Relaxed structures from a DFT study of gaseous GaMe3; name: trimethylgallium (TMGa)

They can include metastable forms and fragments. An ion may have rearranged or come apart. Learned potentials proposed many of the starting structures.

The neutral form of GaMe3 (3 C, 1 Ga and 9 H atoms, singlet), relaxed in ωB97X-D3(BJ):
13
pbc="F F F"
Ga -0.003 0.002 -0.003
C -1.646 0.279 -1.057
H -2.529 0.094 -0.421
H -1.706 -0.439 -1.892
H -1.733 1.298 -1.464
C 1.159 1.531 0.446
H 1.721 1.838 -0.453
H 1.891 1.298 1.233
H 0.568 2.406 0.761
C 0.486 -1.809 0.608
H 0.428 -1.86 1.709
H -0.165 -2.595 0.196
H 1.529 -2.044 0.339

The cation of GaMe3 (3 C, 1 Ga and 9 H atoms, charge +1, doublet), relaxed in ωB97X-D3(BJ):
13
pbc="F F F"
Ga 0.382 -0.05 0.342
C -1.376 0.185 -1.212
H -2.096 -0.513 -0.769
H -0.783 -0.17 -2.065
H -1.575 1.26 -1.14
C 1.063 1.747 0.366
H 1.3 2.08 -0.656
H 1.976 1.781 0.981
H 0.312 2.427 0.797
C 0.223 -1.915 0.773
H -0.715 -2.093 1.323
H 0.216 -2.522 -0.145
H 1.073 -2.218 1.404

The anion of GaMe3 (3 C, 1 Ga and 9 H atoms, charge -1, doublet), relaxed in ωB97X-D3(BJ):
13
pbc="F F F"
Ga 0.286 -0.539 -0.353
C -1.546 -1.103 0.337
H -1.482 -1.967 1.021
H -2.232 -1.371 -0.485
H -2.003 -0.261 0.897
C 1.506 -0.057 1.205
H 1.63 -0.898 1.909
H 2.51 0.25 0.864
H 1.067 0.792 1.768
C 0.098 1.05 -1.614
H -0.559 0.821 -2.472
H -0.349 1.904 -1.066
H 1.074 1.379 -2.012
